Relaxed point defects in Nb2O5 (C2)

Each is one defect in a periodic cell, named by the atoms that it adds and removes. Nearby atoms may have rearranged, and its site needn't be the most stable one. Unless it was free, the lattice is the bulk crystal's, which may come from another functional.

One O vacancy (Nb24O59, charge +2), loosely relaxed in r2SCAN:
83
Lattice="0 10.3036 0 -9.4268 0 -5.0795 0.587 5.1518 10.1351" pbc="T T T"
Nb -8.576 2.647 -4.504
Nb -8.05 7.763 -3.812
O -7.206 3.405 -3.037
O -6.531 8.406 -2.892
O -9.015 1.839 -2.687
O -5.679 1.436 -2.108
O -6.36 5.78 -2.098
O -8.719 7.555 -2.017
Nb -7.455 2.101 -1.517
O -8.093 10.483 -1.191
O -4.814 7.347 -0.987
Nb -7.055 7.433 -1.001
Nb -4.87 10.483 -0.928
Nb -4.678 5.419 -0.815
O -1.678 5.556 -0.73
O -1.408 9.031 -0.675
O -8.497 3.147 -0.309
O -6.005 3.875 -0.302
O -8.308 5.85 -0.338
O -6.141 9.147 -0.24
O -3.518 3.923 -0.062
O -1.176 1.574 0.039
O -3.772 1.324 0.151
O -6.418 11.64 0.333
O -3.707 9.243 0.438
O -8.202 8.39 0.482
O -6.212 6.308 0.562
Nb -1.932 10.323 0.716
O -0.532 7.007 0.785
O -0.921 3.828 0.889
O -3.594 6.298 0.884
Nb -7.823 10.125 0.877
Nb -4.826 2.78 1.035
Nb -7.746 4.602 1.045
Nb -4.836 7.833 1.2
Nb -1.683 5.556 1.365
O -0.503 9.597 1.826
O -6.132 3.885 2.147
O -6.293 9.251 2.105
O -8.677 13.243 2.126
O -3.475 3.28 2.324
O -2.526 10.945 2.512
O -5.099 11.734 2.602
O -7.912 5.531 2.69
O -0.386 5.201 2.76
O -3.894 8.466 2.816
O -5.425 6.518 2.931
O -7.957 11.03 3.038
O -2.497 6.286 3.196
Nb -6.258 10.44 3.576
Nb -0.768 10.496 3.61
O -8.566 8.318 3.809
Nb -6.47 4.899 3.859
Nb -3.531 12.34 3.86
Nb -4.027 7.1 4.146
O -1.526 12.253 4.106
Nb -0.95 5.727 4.529
O -4.961 13.71 4.481
O -1.814 9.441 4.631
O -7.654 13.772 4.588
O -2.2 4.087 4.685
O -6.32 8.886 4.803
O -4.539 10.771 4.758
O -7.384 6.166 5.133
O -5.104 5.655 5.202
O -0.799 7.392 5.396
O -2.827 6.179 5.66
O -4.058 8.353 5.708
O -6.783 11.249 5.664
O -0.064 11.177 5.698
Nb -3.77 4.34 5.898
O -3.206 12.703 5.881
Nb -0.958 12.997 5.905
O -0.466 4.659 6.171
Nb -2.142 8.252 6.391
Nb -5.297 9.902 6.423
O -0.889 9.396 7.257
O -3.611 9.899 7.529
O -1.597 12.438 7.634
O -3.4 14.795 7.772
O -2.161 7.393 8.082
Nb -0.124 12.559 8.816
Nb -0.993 8.65 9.072

One O vacancy (Nb24O59, charge +2), loosely relaxed in HSE06:
83
Lattice="0 10.3036 0 -9.4268 0 -5.0795 0.587 5.1518 10.1351" pbc="T T T"
Nb -8.58 2.649 -4.503
Nb -8.028 7.74 -3.812
O -7.194 3.386 -3.045
O -6.532 8.37 -2.889
O -9.009 1.852 -2.694
O -5.712 1.405 -2.101
O -6.365 5.762 -2.093
O -8.688 7.546 -2.02
Nb -7.47 2.095 -1.523
O -8.112 10.502 -1.188
O -4.824 7.324 -0.986
Nb -7.049 7.421 -1
Nb -4.881 10.478 -0.935
Nb -4.704 5.407 -0.813
O -1.667 5.569 -0.721
O -1.404 9.022 -0.655
O -8.475 3.136 -0.3
O -5.999 3.89 -0.264
O -8.307 5.852 -0.317
O -6.14 9.143 -0.265
O -3.539 3.925 -0.057
O -3.804 1.323 0.142
O -1.194 1.571 0.064
O -6.42 11.64 0.321
O -3.714 9.243 0.437
O -8.194 8.418 0.465
O -6.215 6.325 0.564
Nb -1.94 10.327 0.736
O -0.517 7.011 0.783
O -0.94 3.849 0.891
O -3.587 6.308 0.874
Nb -7.805 10.135 0.859
Nb -4.831 2.769 1.042
Nb -7.745 4.6 1.056
Nb -4.821 7.821 1.183
Nb -1.666 5.578 1.358
O -0.533 9.614 1.837
O -6.282 9.263 2.087
O -8.69 13.251 2.14
O -6.142 3.872 2.157
O -3.497 3.244 2.329
O -2.523 10.95 2.52
O -5.104 11.73 2.615
O -7.89 5.514 2.692
O -0.399 5.216 2.763
O -3.896 8.436 2.801
O -5.402 6.498 2.93
O -7.939 11.029 3.025
O -2.489 6.286 3.193
Nb -6.263 10.43 3.56
Nb -0.783 10.51 3.615
O -8.602 8.33 3.838
Nb -6.448 4.893 3.854
Nb -3.545 12.33 3.866
Nb -4.013 7.088 4.132
O -1.544 12.246 4.126
Nb -0.946 5.727 4.527
O -4.935 13.715 4.481
O -1.798 9.456 4.638
O -7.622 13.8 4.625
O -2.178 4.097 4.691
O -6.33 8.902 4.806
O -4.558 10.775 4.768
O -7.365 6.206 5.104
O -5.087 5.644 5.18
O -0.817 7.393 5.382
O -2.822 6.177 5.641
O -4.04 8.357 5.685
O -6.779 11.241 5.668
O -0.053 11.188 5.705
Nb -3.745 4.345 5.876
O -3.195 12.721 5.866
Nb -0.943 12.99 5.907
O -0.444 4.645 6.147
Nb -2.141 8.243 6.395
Nb -5.303 9.89 6.419
O -0.924 9.391 7.273
O -3.648 9.881 7.541
O -1.58 12.446 7.627
O -3.428 14.811 7.751
O -2.149 7.399 8.077
Nb -0.131 12.577 8.817
Nb -1.012 8.665 9.086

F in place of one O atom (FNb24O59, charge +1), loosely relaxed in r2SCAN:
84
Lattice="0 10.3036 0 -9.4268 0 -5.0795 0.587 5.1518 10.1351" pbc="T T T"
Nb -8.523 2.224 -4.148
Nb -8.747 8.194 -3.46
O -6.94 2.785 -2.901
O -9.031 1.974 -2.127
O -7.419 8.345 -2.079
O -5.857 4.958 -1.902
Nb -3.875 0.31 -1.533
Nb -4.009 5.394 -1.371
O -4.692 7.122 -1.116
Nb -7.241 2.063 -1.035
O -5.258 2.162 -0.992
O -7.904 10.55 -0.753
O -8.34 5.832 -0.547
O -3.022 8.922 -0.523
O -2.996 3.737 -0.386
Nb -8.223 7.878 -0.335
O -5.357 9.751 -0.304
O -7.688 3.619 -0.116
O -0.476 4.041 0.09
O -2.668 6.207 0.122
O -0.689 8.962 0.206
O -6.513 7.018 0.3
O -4.99 4.778 0.398
O -3.511 11.437 0.36
Nb -4.727 8.222 0.484
O -0.188 6.623 0.607
O -1.012 1.769 0.806
Nb -6.91 5.152 0.781
O -6.604 11.863 0.907
Nb -4.74 2.672 0.962
Nb -1.997 10.242 0.985
Nb -1.994 4.751 1.339
O -7.559 8.865 1.255
Nb -7.976 10.677 1.513
O -3.234 8.822 1.841
O -3.139 3.492 2.079
O -6.108 3.708 2.123
O -5.211 7.588 2.347
O -0.321 9.795 2.288
O -0.485 4.649 2.543
O -7.556 5.519 2.544
O -4.729 11.866 2.492
O -2.528 6.143 2.749
O -2.275 11.192 2.829
O -0.258 7.359 3.14
O -6.759 10.502 3.081
Nb -3.755 7.546 3.548
F -8.454 7.393 3.785
Nb -6.422 4.604 3.873
Nb -0.619 10.853 3.979
Nb -0.921 5.723 4.126
Nb -3.75 12 4.117
O -2.344 8.778 4.158
O -4.707 13.829 4.239
O -4.947 5.848 4.259
Nb -7.727 10.424 4.688
O -1.649 4.004 4.789
O -4.634 10.608 4.829
O -6.775 8.719 5.034
O -7.076 13.508 5.015
O -2.628 6.356 5.136
O -0.307 9.364 5.22
O -2.067 11.461 5.156
O -7.274 5.787 5.453
O -4.245 8.07 5.467
Nb -3.792 4.707 5.626
O -0.456 7.023 5.719
O 0.134 12.019 5.668
O -3.555 13.028 6.011
Nb -2.066 8.269 6.053
O -6.691 10.972 6.203
Nb -5.294 9.493 6.42
Nb -1.505 13.042 6.356
O -3.239 9.735 6.953
O -2.401 4.51 7.121
O -4.728 5.323 7.118
O -0.801 8.872 7.537
O -2.576 7.153 7.702
O -0.212 13.632 7.708
O -2.013 11.841 7.824
O 0.397 11.184 8.339
O -1.191 5.698 9.011
Nb -1.006 7.662 8.975
Nb -0.734 12.6 9.22

W in place of one Nb atom (Nb23O60W, charge +1), loosely relaxed in r2SCAN:
84
Lattice="0 10.3036 0 -9.4268 0 -5.0795 0.587 5.1518 10.1351" pbc="T T T"
O -9.409 6.695 -4.967
O -7.555 0.568 -3.966
O -7.508 5.678 -4.041
O -5.961 2.072 -3.043
O -5.976 7.2 -3.046
O -8.11 3.201 -2.564
O -8.118 8.32 -2.599
O -5.569 4.548 -2.412
O -5.586 9.69 -2.395
Nb -6.743 2.712 -1.192
Nb -3.94 4.948 -1.201
Nb -6.739 7.849 -1.218
Nb -3.948 10.071 -1.184
O -5.182 6.489 -0.77
O -5.205 1.315 -0.743
O -2.397 1.182 -0.458
O -2.381 6.354 -0.44
O -5.145 3.6 -0.319
O -5.172 8.759 -0.292
O -7.673 6.715 -0.153
O -7.707 11.878 -0.146
O -7.581 9.289 0.142
O -0.045 1.555 0.183
O -2.651 3.642 0.178
O -7.546 4.142 0.163
O -2.65 8.791 0.184
O -0.384 4.262 0.462
O -0.389 9.405 0.498
Nb -4.096 2.208 0.678
Nb -4.11 7.364 0.698
O -4.029 5.385 0.886
O -4.009 10.522 0.909
Nb -8.492 5.293 1.2
Nb -8.484 10.448 1.186
Nb -1.955 5.243 1.326
Nb -1.955 10.397 1.32
O -2.661 12.15 2.145
O -5.057 2.712 2.216
O -2.745 7.006 2.188
O -5.102 7.902 2.226
O -7.128 5.764 2.586
O -7.105 10.912 2.566
O -0.728 5.309 2.842
O -3.099 4.427 2.908
O -3.085 9.608 2.969
O -0.752 10.356 2.959
Nb -3.897 7.822 3.742
Nb -3.81 12.959 3.716
O -7.701 8.252 4.005
O -7.7 13.444 3.982
O -1.756 2.821 4.18
O -1.786 7.997 4.179
Nb -7.608 10.204 4.24
Nb -7.63 5.089 4.276
Nb -1.702 4.802 4.378
W -1.725 9.91 4.417
O -5.45 6.812 4.602
O -5.366 12.014 4.612
O -3.162 6.238 4.898
O -5.75 9.264 4.888
O -3.1 11.321 4.855
O -5.841 14.437 4.969
O -0.702 11.287 5.347
O -0.652 6.2 5.366
O -3.375 8.96 5.518
O -3.422 14.068 5.507
O -0.62 3.928 5.846
O -0.653 9.08 5.799
Nb -7.032 7.654 5.888
Nb -7.018 12.796 5.852
Nb -4.786 5.473 6.1
Nb -4.759 10.624 6.079
Nb -1.888 7.478 6.291
Nb -1.87 12.682 6.266
O -2.973 6 7.248
O -2.967 11.176 7.233
O -0.236 12.269 7.45
O -0.236 7.123 7.463
O -2.241 8.58 7.96
O -2.257 13.736 7.965
O 0.151 4.647 8.138
O 0.174 9.777 8.101
Nb -0.452 8.054 9.119
Nb -0.437 13.202 9.108

W in place of one Nb atom (Nb23O60W, charge -1), loosely relaxed in r2SCAN:
84
Lattice="0 10.3036 0 -9.4268 0 -5.0795 0.587 5.1518 10.1351" pbc="T T T"
O -9.413 6.69 -4.963
O -7.508 5.661 -4.022
O -7.554 0.55 -3.938
O -5.928 2.076 -3.058
O -5.95 7.208 -3.062
O -8.091 3.172 -2.563
O -8.1 8.295 -2.593
O -5.568 4.557 -2.419
O -5.578 9.696 -2.399
Nb -6.743 2.695 -1.188
Nb -3.932 4.956 -1.204
Nb -6.739 7.84 -1.209
Nb -3.93 10.081 -1.194
O -5.192 6.495 -0.776
O -5.214 1.317 -0.748
O -2.409 1.218 -0.467
O -2.395 6.37 -0.454
O -5.15 3.609 -0.331
O -5.171 8.771 -0.306
O -7.683 6.663 -0.161
O -7.72 11.823 -0.168
O -0.046 1.548 0.191
O -2.659 3.67 0.168
O -7.541 4.079 0.2
O -2.646 8.815 0.152
O -7.573 9.23 0.16
O -0.382 4.255 0.473
O -0.367 9.383 0.511
Nb -4.1 2.219 0.673
Nb -4.107 7.385 0.689
O -4.039 5.402 0.887
O -4.006 10.531 0.902
Nb -8.479 5.288 1.197
Nb -8.485 10.434 1.178
Nb -1.972 5.271 1.336
Nb -1.948 10.42 1.316
O -2.669 12.166 2.142
O -5.078 2.698 2.2
O -2.722 7.026 2.165
O -5.111 7.889 2.208
O -7.14 5.74 2.585
O -7.117 10.881 2.555
O -3.124 4.446 2.922
O -0.73 5.303 2.859
O -3.11 9.623 2.983
O -0.756 10.402 2.96
Nb -3.902 7.859 3.745
Nb -3.813 12.978 3.71
O -7.702 8.247 3.999
O -7.694 13.437 3.972
O -1.752 2.838 4.175
O -1.783 8.01 4.172
Nb -7.644 5.076 4.304
Nb -7.621 10.19 4.256
Nb -1.711 4.819 4.388
W -1.727 9.923 4.41
O -5.483 6.779 4.582
O -5.398 11.986 4.591
O -3.168 6.274 4.915
O -5.728 9.258 4.869
O -3.103 11.354 4.867
O -5.825 14.428 4.963
O -0.657 6.201 5.381
O -0.712 11.286 5.375
O -3.361 8.977 5.539
O -3.409 14.086 5.524
O -0.619 3.934 5.85
O -0.648 9.075 5.813
Nb -6.998 12.777 5.835
Nb -6.999 7.631 5.867
Nb -4.775 5.471 6.093
Nb -4.746 10.627 6.071
Nb -1.878 7.499 6.291
Nb -1.864 12.694 6.263
O -2.955 11.169 7.236
O -2.952 5.992 7.251
O -0.234 7.128 7.473
O -0.228 12.274 7.453
O -2.251 8.574 7.964
O -2.265 13.723 7.956
O 0.134 4.648 8.15
O 0.158 9.78 8.114
Nb -0.462 8.058 9.135
Nb -0.439 13.204 9.113

W in place of one Nb atom (Nb23O60W, charge +1), loosely relaxed in HSE06:
84
Lattice="0 10.3036 0 -9.4268 0 -5.0795 0.587 5.1518 10.1351" pbc="T T T"
O -9.405 6.716 -4.967
O -7.551 0.578 -3.992
O -5.972 2.053 -3.037
O -5.986 7.182 -3.04
O -8.084 3.181 -2.569
O -8.093 8.302 -2.605
O -5.55 4.557 -2.421
O -5.566 9.699 -2.405
Nb -6.731 2.701 -1.19
Nb -3.944 4.953 -1.205
Nb -6.727 7.839 -1.217
Nb -3.951 10.076 -1.189
O -5.163 6.495 -0.771
O -5.184 1.323 -0.744
O -2.396 1.188 -0.444
O -2.38 6.361 -0.426
O -5.138 3.594 -0.332
O -5.162 8.751 -0.308
O -7.656 6.725 -0.153
O -7.686 11.887 -0.142
O -7.593 9.301 0.142
O -0.039 1.576 0.177
O -2.657 3.647 0.17
O -7.564 4.153 0.161
O -2.657 8.798 0.176
O -0.411 4.285 0.446
O -0.418 9.429 0.486
Nb -4.08 2.208 0.673
Nb -4.096 7.363 0.695
O -4.021 5.392 0.868
O -4.002 10.529 0.89
Nb -8.505 5.282 1.199
Nb -8.495 10.438 1.185
Nb -1.974 5.237 1.324
Nb -1.976 10.392 1.317
O -2.667 12.135 2.146
O -5.02 2.693 2.216
O -2.754 6.993 2.189
O -5.067 7.886 2.226
O -7.155 5.744 2.593
O -7.13 10.893 2.571
O -0.764 5.295 2.842
O -3.089 4.41 2.904
O -3.081 9.594 2.963
O -0.779 10.346 2.959
Nb -3.878 7.816 3.743
Nb -3.792 12.951 3.719
O -7.705 8.264 4.03
O -7.707 13.453 4.008
O -1.764 2.826 4.199
O -1.793 7.999 4.197
Nb -7.623 10.196 4.24
Nb -7.646 5.078 4.276
Nb -1.717 4.8 4.381
W -1.737 9.91 4.421
O -5.422 6.835 4.615
O -5.338 12.036 4.627
O -3.156 6.242 4.905
O -5.753 9.286 4.889
O -3.095 11.325 4.861
O -5.849 14.456 4.976
O -0.661 6.191 5.38
O -0.706 11.283 5.364
O -3.378 8.965 5.505
O -3.423 14.074 5.492
O -0.638 3.934 5.846
O -0.67 9.085 5.804
Nb -7.019 7.644 5.888
Nb -7.004 12.787 5.854
Nb -4.788 5.478 6.095
Nb -4.762 10.627 6.075
O -6.916 10.841 6.069
Nb -1.885 7.481 6.295
Nb -1.865 12.688 6.272
O -2.978 5.998 7.246
O -2.973 11.173 7.23
O -0.257 7.13 7.472
O -0.255 12.28 7.459
O -2.237 8.574 7.961
O -2.253 13.732 7.966
O 0.159 4.627 8.133
O 0.185 9.76 8.095
Nb -0.451 8.058 9.124
Nb -0.436 13.205 9.114

W in place of one Nb atom (Nb23O60W, charge -1), relaxed in HSE06:
84
Lattice="0 10.3036 0 -9.4268 0 -5.0795 0.587 5.1518 10.1351" pbc="T T T"
O -9.401 6.709 -4.975
O -7.553 0.563 -3.957
O -5.938 2.059 -3.052
O -5.96 7.192 -3.057
O -8.063 3.157 -2.571
O -8.074 8.281 -2.599
O -5.55 4.574 -2.424
O -5.559 9.713 -2.406
Nb -6.731 2.682 -1.193
Nb -3.938 4.961 -1.208
Nb -6.726 7.828 -1.215
Nb -3.932 10.087 -1.199
O -5.172 6.495 -0.778
O -5.195 1.316 -0.749
O -2.41 1.222 -0.462
O -2.391 6.367 -0.446
O -5.142 3.595 -0.347
O -5.162 8.758 -0.325
O -7.664 6.682 -0.166
O -7.696 11.839 -0.168
O -2.653 8.812 0.139
O -0.035 1.564 0.176
O -2.666 3.668 0.167
O -7.559 4.102 0.192
O -7.588 9.25 0.158
O -0.41 4.281 0.456
O -0.386 9.4 0.496
Nb -4.086 2.209 0.666
Nb -4.091 7.38 0.681
O -4.031 5.404 0.872
O -3.998 10.53 0.885
Nb -8.492 5.276 1.201
Nb -8.499 10.419 1.182
Nb -1.995 5.263 1.336
Nb -1.969 10.413 1.314
O -2.678 12.144 2.146
O -5.042 2.676 2.194
O -2.718 7.011 2.158
O -5.07 7.868 2.202
O -7.171 5.726 2.59
O -7.144 10.867 2.56
O -3.117 4.428 2.922
O -0.769 5.284 2.866
O -3.116 9.601 2.991
O -0.791 10.386 2.966
Nb -3.877 7.859 3.746
Nb -3.789 12.97 3.71
O -7.71 8.267 4.023
O -7.699 13.452 3.991
O -1.759 2.841 4.193
O -1.79 8.007 4.19
Nb -7.662 5.071 4.307
Nb -7.635 10.191 4.256
Nb -1.727 4.813 4.399
W -1.74 9.92 4.421
O -5.462 6.8 4.599
O -5.372 12.01 4.608
O -3.162 6.273 4.924
O -5.737 9.279 4.877
O -3.097 11.355 4.874
O -5.837 14.446 4.977
O -0.662 6.19 5.398
O -0.712 11.282 5.391
O -3.366 8.977 5.533
O -3.408 14.092 5.514
O -0.633 3.935 5.85
O -0.664 9.074 5.825
Nb -6.984 12.776 5.832
Nb -6.986 7.621 5.862
Nb -4.774 5.477 6.088
Nb -4.747 10.63 6.066
O -6.915 10.831 6.088
Nb -1.874 7.504 6.298
Nb -1.86 12.7 6.268
O -2.96 11.17 7.236
O -2.958 5.995 7.253
O -0.254 7.147 7.481
O -0.246 12.294 7.457
O -2.25 8.576 7.967
O -2.262 13.726 7.952
O 0.14 4.634 8.146
O 0.166 9.767 8.111
Nb -0.465 8.062 9.141
Nb -0.439 13.208 9.116

One interstitial H atom (HNb24O60, charge +1), loosely relaxed in r2SCAN:
85
Lattice="0 10.3036 0 -9.4268 0 -5.0795 0.587 5.1518 10.1351" pbc="T T T"
Nb -8.757 3.472 -3.992
Nb -8.822 7.867 -4.022
O -5.609 0.628 -2.698
O -7.283 8.082 -2.747
O -5.856 5.574 -2.614
O -8.421 2.986 -2.142
Nb -6.657 2.093 -1.806
Nb -4.445 5.332 -1.292
O -4.274 7.286 -1.216
O -7.948 11.16 -1.202
Nb -4.192 10.509 -1.146
Nb -7.789 7.441 -1.037
O -2.05 0.402 -0.89
O -8.193 5.439 -0.92
O -5.882 3.71 -0.751
O -5.879 9.2 -0.677
Nb -2.077 2.382 -0.557
Nb -2.276 7.408 -0.635
O -8.66 9.146 -0.506
O -6.169 6.289 -0.085
O -5.777 11.56 -0.121
O -3.521 3.823 0.03
O -3.47 9.043 0.128
O -1.036 3.975 0.179
O -1.002 8.8 0.249
Nb -7.352 10.182 0.632
O -1.133 6.488 0.724
Nb -5.191 7.91 0.73
O -3.562 11.639 0.657
Nb -7.378 4.635 0.769
O -3.685 6.319 0.854
O -7.239 8.155 0.932
O -1.028 1.631 1
O -7.225 2.775 1.135
Nb -5.052 2.817 1.161
Nb -2.03 10.217 1.217
Nb -2.337 4.988 1.436
O -5.575 4.519 1.803
O -5.606 9.798 1.778
O -0.389 9.721 2.324
O -3.251 3.395 2.427
O -7.945 5.501 2.365
O -3.125 8.549 2.385
O -0.721 4.535 2.523
O -5.565 7.047 2.514
O -7.85 10.484 2.547
O -0.012 7.062 2.923
O -5.206 12.167 2.851
O -2.576 10.871 3.099
O -2.587 6.01 3.231
H -0.106 2.625 3.471
Nb -6.254 10.587 3.548
Nb -3.996 7.459 3.556
O -0.983 12.459 3.926
Nb -6.926 5.823 3.985
Nb -0.68 10.463 4.048
O -5.431 8.915 4.135
Nb -3.343 12.521 4.058
Nb -0.87 5.506 4.303
O -5.049 5.899 4.662
O -7.737 7.35 4.709
O -7.394 12.22 4.741
O -2.35 3.886 4.897
O -4.647 11.087 4.872
O -4.718 13.587 5.116
O -7.444 14.848 5.144
O -1.629 9.333 5.207
O -0.246 7.042 5.409
O -3.622 7.997 5.387
O -7.151 9.999 5.487
O -0.015 4.165 5.611
O -2.303 6.001 5.804
O -2.562 11.91 5.841
Nb -3.963 4.768 5.92
O 0.131 11.26 5.872
Nb -4.776 9.574 6.05
Nb -0.935 12.806 6.135
Nb -1.811 7.827 6.413
O -5.966 8.079 6.579
O -3.235 9.395 7.272
O -3.116 14.458 7.554
O -0.655 8.042 7.921
O -0.679 13.096 7.973
O -3.02 7.102 8.182
O -1.874 10.812 8.726

One interstitial H atom (HNb24O60, charge -1), loosely relaxed in r2SCAN:
85
Lattice="0 10.3036 0 -9.4268 0 -5.0795 0.587 5.1518 10.1351" pbc="T T T"
Nb -8.056 7.172 -4.053
Nb -8.593 2.161 -3.526
H -8.521 5.754 -3.22
O -6.674 2.032 -2.826
O -6.607 6.691 -2.719
O -5.572 9.805 -2.634
O -5.433 4.399 -2.525
O -8.509 8.248 -2.457
O -8.584 3.164 -1.88
Nb -4.167 10.246 -1.293
Nb -4.045 4.992 -1.19
Nb -6.899 7.863 -1.15
Nb -6.925 2.752 -0.902
O -2.685 1.237 -0.718
O -5.377 1.301 -0.652
O -5.297 6.535 -0.703
O -2.576 6.393 -0.557
O -7.859 9.696 -0.573
O -5.31 8.836 -0.357
O -5.157 3.579 -0.266
O -2.73 8.872 -0.019
O -0.432 1.232 0.051
O -2.732 3.793 0.1
O -7.462 4.419 0.159
O -7.776 7.008 0.182
O -0.477 6.542 0.397
O -0.356 9.143 0.447
O -7.66 12.072 0.472
Nb -4.17 7.473 0.692
Nb -4.099 2.197 0.805
O -4.089 5.509 0.944
O -0.522 3.705 0.976
O -4.014 10.532 0.981
Nb -1.901 10.503 1.084
Nb -8.576 5.328 1.303
Nb -1.989 5.307 1.321
Nb -8.525 10.493 1.484
O -2.435 1.937 1.798
O -6.745 10.023 2.041
O -2.676 7.177 2.06
O -5.023 8.031 2.326
O -0.163 10.993 2.442
O -5.045 12.87 2.396
O -7.187 5.745 2.662
O -3.052 4.494 2.849
O -2.223 9.669 2.83
O -0.77 5.518 2.889
O -8.797 9.667 3.357
Nb -3.455 8.187 3.73
Nb -6.511 9.13 3.762
Nb -0.317 9.628 3.931
O -4.665 9.877 4.007
O -1.965 2.89 4.137
O -7.71 13.064 4.075
Nb -4.096 13.302 4.056
Nb -7.589 4.754 4.232
O -1.409 8.038 4.266
O -5.475 4.549 4.37
Nb -1.701 4.845 4.362
O -7.657 7.843 4.568
O -3.125 6.422 4.692
O -5.193 7.574 4.796
O -3.276 11.68 4.958
O -0.685 11.139 5.107
O -5.477 12.432 5.216
O -6.678 10.286 5.294
O -3.376 4.178 5.564
O -0.79 6.129 5.601
O -3.15 8.994 5.637
O -0.498 3.801 5.686
O -6.957 5.623 5.859
Nb -4.846 5.83 5.884
O -0.177 8.992 6.031
Nb -4.66 10.617 5.981
Nb -1.811 12.586 6.126
Nb -1.816 7.694 6.343
O -3.251 6.419 7.148
O -3.131 11.26 7.223
O -0.26 11.941 7.422
O -0.191 7.073 7.629
O -2.141 13.635 7.784
O -1.99 8.856 7.957
O 0.204 4.388 8.072
Nb -0.561 13.054 9.114
Nb -0.432 8.141 9.194

Zr in place of one Nb atom (Nb23O60Zr, charge +1), loosely relaxed in r2SCAN:
84
Lattice="0 10.3036 0 -9.4268 0 -5.0795 0.587 5.1518 10.1351" pbc="T T T"
O -9.185 4.779 -4.855
Nb -8.42 8.121 -4.133
Nb -8.432 2.998 -4.033
O -6.865 8.792 -2.96
O -6.785 3.5 -2.936
O -8.571 6.957 -2.539
O -8.619 1.882 -2.415
O -5.743 5.884 -2.396
O -5.825 0.959 -2.127
Nb -7.154 7.611 -1.27
Nb -7.093 2.49 -1.164
Nb -4.246 5.337 -1.155
O -1.859 5.371 -0.966
Nb -1.77 7.379 -0.918
Nb -4.219 10.492 -0.924
O -8.309 4.147 -0.839
O -5.602 8.873 -0.773
O -8.245 9.077 -0.655
O -5.664 3.918 -0.55
O -0.818 10.153 -0.324
O -8.452 6.418 -0.176
O -8.085 11.373 -0.17
O -5.806 6.356 -0.083
O -3.152 8.797 -0.149
O -5.638 11.74 0.129
O -3.504 3.911 0.415
O -3.43 6.435 0.432
O -2.794 11.141 0.394
O -1.223 2.849 0.586
Nb -7.283 5.027 0.688
Nb -6.952 9.985 0.703
O -7.257 3.081 0.946
O -1.091 7.769 0.926
Nb -1.831 4.788 0.982
Nb -4.838 7.872 1.106
O -6.898 8.057 1.089
O -5.02 9.817 1.345
Nb -5.174 2.996 1.381
Nb -2.006 9.609 1.54
O -5.697 4.741 2.046
O -0.122 9.544 2.173
O -8.028 5.54 2.35
O -7.868 10.174 2.337
O -0.447 4.188 2.354
O -3.217 8.269 2.394
O -2.276 5.684 2.707
O -3.756 2.787 2.763
O -5.37 7.203 2.89
O -6.162 12.348 2.854
O -2.172 10.69 3.033
Nb -6.644 5.695 3.79
Nb -3.465 6.991 3.949
Nb -0.546 5.38 3.953
O -5.119 10.583 4.001
Nb -7.222 10.725 4.04
Zr -0.396 10.521 4.072
O -4.585 5.44 4.205
O -8.492 12.263 4.254
Nb -4.753 12.553 4.287
O -8.142 7.117 4.361
O -1.533 7.156 4.548
O -6.215 14.183 4.747
O -8.292 14.883 4.711
O -6.449 9.056 4.93
O -3.777 8.625 5.045
O -1.116 12.173 5.155
O -1.392 4.484 5.276
O -3.839 13.852 5.507
O -1.222 9.481 5.62
O -3.596 11.482 5.577
O -6.383 11.816 5.576
O -6.32 6.388 5.661
O -3.389 6.472 5.978
Nb -4.895 9.961 5.997
Nb -4.898 5.115 6.29
Nb -2.194 13.056 6.296
Nb -2.055 8.023 6.454
O -3.323 9.315 7.408
O -0.462 7.686 7.483
O -3.287 14.812 7.573
O -0.796 13.506 7.656
O -2.797 12.076 7.986
O -2.585 6.937 8.384
Nb -0.769 6.873 9.227

Zr in place of one Nb atom (Nb23O60Zr, charge -1), loosely relaxed in r2SCAN:
84
Lattice="0 10.3036 0 -9.4268 0 -5.0795 0.587 5.1518 10.1351" pbc="T T T"
O -8.095 5.79 -3.926
Nb -8.515 7.702 -3.923
O -6.118 2.088 -2.979
O -8.499 2.876 -2.885
O -6.713 7.29 -2.763
O -5.708 9.593 -2.393
O -8.663 8.833 -2.258
O -6.522 4.534 -2.083
Nb -7.205 2.712 -1.296
Nb -4.14 9.609 -1.242
O -5.103 2.728 -0.979
Nb -7.243 8.035 -1.033
O -1.927 9.713 -0.995
Nb -4.921 4.706 -0.753
O -8.652 11.662 -0.827
O -8.651 3.989 -0.519
O -2.357 6.106 -0.421
O -8.668 6.896 -0.355
O -1.847 1.67 -0.205
O -6.294 6.385 -0.214
O -5.726 8.784 -0.022
O -8.273 9.36 0.205
O -6.643 11.698 0.179
O -1.083 4.066 0.3
O -3.377 8.391 0.322
O -4.052 10.852 0.357
O -3.625 3.529 0.541
O -6.494 3.931 0.454
O -4.321 5.63 0.897
O -0.954 8.421 0.898
Nb -2.115 10.273 0.941
Nb -7.921 5.369 0.957
Nb -5.068 2.264 1.121
Nb -8.354 10.966 1.203
Nb -2.368 5.018 1.298
Nb -4.908 7.47 1.374
O -0.645 10.994 1.831
O -8.943 6.96 2.074
O -6.41 6.244 2.237
O -3.254 6.94 2.448
O -6.785 11.182 2.418
O -3.787 11.951 2.529
O -8.094 4.446 2.579
O -5.533 3.372 2.735
O -0.962 5.501 2.682
O -5.046 8.724 2.771
O -2.558 9.694 2.822
O -8.947 10.017 2.784
O -2.878 4.062 2.998
Zr -0.625 10.233 3.694
Nb -6.661 5.126 3.885
Nb -3.519 8.244 4.024
Nb -4.107 13.049 4.049
Nb -1.175 4.281 4.142
O -7.751 8.499 4.054
Nb -7.408 10.471 4.154
O -1.532 12.592 4.194
O -8.191 6.316 4.444
O -1.398 8.392 4.442
O -8.723 11.915 4.477
O -5.255 6.942 4.607
O -5.709 11.631 4.621
O -4.894 4.453 4.763
O -7.202 13.781 4.867
O -2.927 6.673 5.292
O -6.169 9.292 5.363
O -3.867 9.406 5.426
O -2.682 3.869 5.496
Nb -7.04 7.49 5.689
O -1.109 10.699 5.749
O -3.776 11.952 5.745
O -0.718 5.286 5.822
Nb -1.082 7.26 5.937
O -6.634 5.537 5.952
Nb -1.95 12.376 6.201
Nb -4.546 5.763 6.278
Nb -5.264 10.679 6.411
O -0.27 12.586 7.236
O -1.599 8.248 7.474
O -3.092 5.833 7.644
O -3.707 10.653 7.813
O -2.681 13.141 7.947
Nb -0.224 7.858 8.861
Nb -1.022 12.866 9.207
